Relaxed surfaces of WNi14In7Te14 (P63/m)

Miller indices refer to the conventional cell with roughly a = 10.4 Å, c = 15.8 Å. A slab's termination, or an adsorbate's site, needn't be the most stable one. Unless it was free, the lattice is the bulk crystal's, which may come from another functional.

A (0001) slab (14 In, 28 Ni, 28 Te and 2 W atoms), relaxed in RPBE with the first 36 atoms held:
72
Lattice="10.5476 0 0 -5.2738 9.1345 0 0 0 29.5867" pbc="T T F"
Ni 0 0 11.381
Ni 6.78 1.277 11.4
Ni 2.99 2.625 11.4
Ni -0.764 3.927 11.374
Ni 6.052 5.233 11.4
Ni 2.255 6.509 11.374
Ni -1.491 7.833 11.374
Te 5.274 3.045 12.495
Te 1.477 4.334 12.53
Te -2.259 5.688 12.53
Te 0.782 8.247 12.53
Te 2.298 0.445 12.56
Te 9.013 1.768 12.56
Te 4.51 6.922 12.56
W 0 0 14.049
Te 0.764 2.213 15.538
Te -3.739 7.367 15.538
Te 2.976 8.689 15.538
Te 4.492 0.888 15.568
Te 7.533 3.446 15.568
Te 3.797 4.801 15.568
Te 0 6.09 15.603
Ni 0 0 16.717
Ni 6.765 1.302 16.724
Ni 3.019 2.625 16.724
Ni -0.778 3.901 16.698
Ni 6.038 5.208 16.724
Ni 2.284 6.51 16.698
Ni -1.506 7.858 16.698
In 2.272 0.45 18.133
In 9.022 1.743 18.133
In 5.274 3.045 18.133
In 1.495 4.384 18.133
In -2.225 5.647 18.133
In 4.527 6.942 18.133
In 0.729 8.237 18.133
Te 2.249 0.418 7.378
Te 9.061 1.739 7.378
Te 5.274 3.045 7.401
Te 1.502 4.338 7.4
Te -2.268 5.665 7.4
Te 4.511 6.978 7.378
Te 0.766 8.266 7.4
Ni 6.806 1.311 8.497
Ni 3.006 2.585 8.497
Ni -0.761 3.915 8.525
Ni 6.01 5.239 8.497
Ni 2.264 6.518 8.525
Ni -1.503 7.836 8.525
Ni 0 0 8.562
In 4.541 0.888 9.92
In 0.75 2.183 9.939
In 7.508 3.489 9.92
In 3.772 4.758 9.92
In 0 6.09 9.943
In -3.758 7.394 9.939
In 3.008 8.692 9.939
Ni 0 0 19.489
Ni 6.763 1.298 19.548
Ni 3.016 2.629 19.548
Ni 6.043 5.208 19.548
Ni -0.763 3.912 19.573
Ni 2.267 6.517 19.573
Ni -1.504 7.839 19.573
Te 4.5 0.886 20.677
Te 7.53 3.454 20.677
Te 3.791 4.794 20.677
Te 0 6.09 20.705
Te 0.783 2.254 20.861
Te -3.713 7.33 20.861
Te 2.931 8.685 20.861
W 0 0 21.868

A (0001) slab with C added as an adsorbate (1 C, 14 In, 28 Ni, 28 Te and 2 W atoms), relaxed in RPBE with the first 57 atoms held:
73
Lattice="10.5476 0 0 -5.2738 9.1345 0 0 0 29.5867" pbc="T T F"
Te 2.249 0.418 6.128
Te 9.061 1.739 6.128
Te 4.511 6.978 6.128
Te 5.274 3.045 6.151
Te 1.502 4.338 6.15
Te -2.268 5.665 6.15
Te 0.766 8.266 6.15
Ni 6.806 1.311 7.247
Ni 3.006 2.585 7.247
Ni 6.01 5.239 7.247
Ni 0 0 7.312
Ni -0.761 3.915 7.275
Ni 2.264 6.518 7.275
Ni -1.503 7.836 7.275
In 4.541 0.888 8.67
In 0.75 2.183 8.689
In 7.508 3.489 8.67
In 3.772 4.758 8.67
In 0 6.09 8.693
In -3.758 7.394 8.689
In 3.008 8.692 8.689
Ni 0 0 10.131
Ni 6.78 1.277 10.15
Ni 2.99 2.625 10.15
Ni -0.764 3.927 10.124
Ni 6.052 5.233 10.15
Ni 2.255 6.509 10.124
Ni -1.491 7.833 10.124
Te 5.274 3.045 11.245
Te 2.298 0.445 11.31
Te 9.013 1.768 11.31
Te 1.477 4.334 11.28
Te -2.259 5.688 11.28
Te 4.51 6.922 11.31
Te 0.782 8.247 11.28
W 0 0 12.799
Te 4.492 0.888 14.318
Te 0.764 2.213 14.288
Te 7.533 3.446 14.318
Te 3.797 4.801 14.318
Te -3.739 7.367 14.288
Te 2.976 8.689 14.288
Te 0 6.09 14.353
Ni -0.778 3.901 15.448
Ni 2.284 6.51 15.448
Ni -1.506 7.858 15.448
Ni 0 0 15.467
Ni 6.765 1.302 15.474
Ni 3.019 2.625 15.474
Ni 6.038 5.208 15.474
In 2.272 0.45 16.883
In 9.022 1.743 16.883
In 5.274 3.045 16.883
In 1.495 4.384 16.883
In -2.225 5.647 16.883
In 4.527 6.942 16.883
In 0.729 8.237 16.883
Ni 5.102 9.099 18.046
Ni 6.891 1.235 18.281
Ni 2.337 6.655 18.337
Ni -0.652 3.876 18.395
Ni 6.116 5.249 18.365
C 3.092 0.645 18.946
Ni 2.984 2.55 18.855
Ni -1.593 7.954 18.9
Te 7.611 3.43 19.398
Te 3.818 4.875 19.449
Te 0.078 6.144 19.422
Te 3.187 8.734 19.604
W 1.363 0.273 19.737
Te 5.025 0.949 19.925
Te 0.778 2.764 20.422
Te -3.527 6.865 20.383

A (0001) slab (14 In, 28 Ni, 28 Te and 2 W atoms), relaxed in RPBE with the first 57 atoms held:
72
Lattice="10.5476 0 0 -5.2738 9.1345 0 0 0 29.5867" pbc="T T F"
Te 2.249 0.418 6.128
Te 9.061 1.739 6.128
Te 4.511 6.978 6.128
Te 5.274 3.045 6.151
Te 1.502 4.338 6.15
Te -2.268 5.665 6.15
Te 0.766 8.266 6.15
Ni 6.806 1.311 7.247
Ni 3.006 2.585 7.247
Ni 6.01 5.239 7.247
Ni 0 0 7.312
Ni -0.761 3.915 7.275
Ni 2.264 6.518 7.275
Ni -1.503 7.836 7.275
In 4.541 0.888 8.67
In 0.75 2.183 8.689
In 7.508 3.489 8.67
In 3.772 4.758 8.67
In 0 6.09 8.693
In -3.758 7.394 8.689
In 3.008 8.692 8.689
Ni 0 0 10.131
Ni 6.78 1.277 10.15
Ni 2.99 2.625 10.15
Ni -0.764 3.927 10.124
Ni 6.052 5.233 10.15
Ni 2.255 6.509 10.124
Ni -1.491 7.833 10.124
Te 5.274 3.045 11.245
Te 2.298 0.445 11.31
Te 9.013 1.768 11.31
Te 1.477 4.334 11.28
Te -2.259 5.688 11.28
Te 4.51 6.922 11.31
Te 0.782 8.247 11.28
W 0 0 12.799
Te 4.492 0.888 14.318
Te 0.764 2.213 14.288
Te 7.533 3.446 14.318
Te 3.797 4.801 14.318
Te -3.739 7.367 14.288
Te 2.976 8.689 14.288
Te 0 6.09 14.353
Ni -0.778 3.901 15.448
Ni 2.284 6.51 15.448
Ni -1.506 7.858 15.448
Ni 0 0 15.467
Ni 6.765 1.302 15.474
Ni 3.019 2.625 15.474
Ni 6.038 5.208 15.474
In 2.272 0.45 16.883
In 9.022 1.743 16.883
In 5.274 3.045 16.883
In 1.495 4.384 16.883
In -2.225 5.647 16.883
In 4.527 6.942 16.883
In 0.729 8.237 16.883
Ni 6.795 1.286 18.254
Ni -0.754 3.928 18.272
Ni 6.03 5.198 18.253
Ni 2.264 6.547 18.298
Ni -5.264 9.123 18.447
Ni 3.009 2.608 18.478
Ni -1.498 7.834 18.5
Te 7.54 3.469 19.383
Te 3.77 4.824 19.408
Te 0.038 6.065 19.44
Te 3.002 8.692 19.44
W 2.277 0.433 19.525
Te 0.523 2.347 19.834
Te -3.847 7.113 19.837
Te 4.813 0.955 19.872
